Relaxed crystal structures

Ga4GeS4 (I-4), relaxed in r2SCAN+rVV10:
{"group": "I-4", "cell": {"a": 8.501, "c": 5.426}, "sites": [["Ga", "8g", 0.3939, 0.1975, 0.0115], ["Ge", "2c", 0, 0.5, 0.25], ["S", "8g", 0.1918, 0.0992, 0.2585]]}

Ga7GeAs3S4 (R3m), relaxed in r2SCAN+rVV10:
{"group": "R3m", "cell": {"a": 7.798, "c": 19.173}, "sites": [["Ga", "9b", 0.8363, 0.1637, 0.1693], ["Ga", "9b", 0.1662, 0.8338, 0.3284], ["Ga", "3a", 0, 0, 0.5022], ["Ge", "3a", 0, 0, 0.6234], ["As", "9b", 0.1644, 0.8356, 0.4568], ["S", "3a", 0, 0, 0.1269], ["S", "9b", 0.1686, 0.8314, 0.9577]]}

Ga7GeAs3S4 (Pm), relaxed in r2SCAN+rVV10:
{"group": "Pm", "cell": {"a": 7.802, "b": 7.78, "c": 5.46, "beta": 89.8}, "sites": [["Ga", "1b", 0.495, 0.5, 0.005], ["Ga", "1a", 0.4985, 0, 0.0335], ["Ga", "1b", 0.0046, 0.5, 0.967], ["Ga", "2c", 0.2396, 0.2502, 0.4952], ["Ga", "2c", 0.7526, 0.2453, 0.4992], ["Ge", "1b", 0.2417, 0.5, 0.2404], ["As", "1b", 0.7555, 0.5, 0.2368], ["As", "2c", 0.4969, 0.2436, 0.757], ["S", "1a", 0.242, 0, 0.2567], ["S", "1a", 0.7581, 0, 0.2501], ["S", "2c", -0.0069, 0.2376, 0.7478]]}

ZnGaAsS (Pmm2), relaxed in r2SCAN+rVV10:
{"group": "Pmm2", "cell": {"a": 3.908, "b": 11.691, "c": 5.5}, "sites": [["Ga", "1a", 0, 0, 0], ["As", "1c", 0.5, 0, 0.2596], ["Ga", "2h", 0.5, 0.1699, 0.5179], ["As", "2g", 0, 0.1763, 0.7718], ["Zn", "2g", 0, 0.3382, 0.0412], ["S", "2h", 0.5, 0.3412, 0.2872], ["Zn", "1d", 0.5, 0.5, 0.5535], ["S", "1b", 0, 0.5, 0.7914]]}

CdGaAsS (Pmn21), relaxed in r2SCAN+rVV10:
{"group": "Pmn2_1", "cell": {"a": 4.014, "b": 7.086, "c": 6.641}, "sites": [["Ga", "2a", 0, 0.0806, 0], ["As", "2a", 0, 0.0699, 0.3674], ["Cd", "2a", 0, 0.4072, 0.5206], ["S", "2a", 0, 0.3976, 0.9061]]}

HgGaAsS (Pmn21), relaxed in r2SCAN+rVV10:
{"group": "Pmn2_1", "cell": {"a": 4.024, "b": 7.099, "c": 6.662}, "sites": [["Ga", "2a", 0, 0.0921, 0], ["As", "2a", 0, 0.057, 0.3655], ["Hg", "2a", 0, 0.3837, 0.522], ["S", "2a", 0, 0.4043, 0.9121]]}

HgCd3Ga4As4S4 (Pm), relaxed in r2SCAN+rVV10:
{"group": "Pm", "cell": {"a": 7.093, "b": 8.031, "c": 6.647, "beta": 89.84}, "sites": [["Ga", "1a", 0.0849, 0, -0.005], ["Ga", "1b", 0.083, 0.5, 0], ["Ga", "2c", 0.9165, 0.2533, 0.5018], ["As", "1a", 0.0572, 0, 0.3631], ["As", "1b", 0.0717, 0.5, 0.3675], ["As", "2c", 0.9316, 0.2504, 0.8682], ["Hg", "1a", 0.3849, 0, 0.5131], ["Cd", "1b", 0.4085, 0.5, 0.5214], ["Cd", "2c", 0.5941, 0.2501, 0.0227], ["S", "1a", 0.4008, 0, 0.9072], ["S", "1b", 0.3996, 0.5, 0.9068], ["S", "2c", 0.6021, 0.2494, 0.4076]]}

CdGaAsS (Pca21), relaxed in r2SCAN+rVV10:
{"group": "Pca2_1", "cell": {"a": 7.009, "b": 8.12, "c": 6.638}, "sites": [["Ga", "4a", 0.0804, 0.1164, 0], ["As", "4a", 0.0969, 0.1159, 0.367], ["Cd", "4a", 0.0867, 0.6382, 0.0236], ["S", "4a", 0.0643, 0.6348, 0.4091]]}

CdGaAsS (I212121), relaxed in r2SCAN+rVV10:
{"group": "I2_12_12_1", "cell": {"a": 5.867, "b": 5.959, "c": 10.829}, "sites": [["Ga", "4c", 0, 0.25, 0.1279], ["Cd", "4c", 0, 0.25, 0.625], ["As", "4a", 0.2251, 0, 0.25], ["S", "4b", 0.25, 0.4566, 0]]}
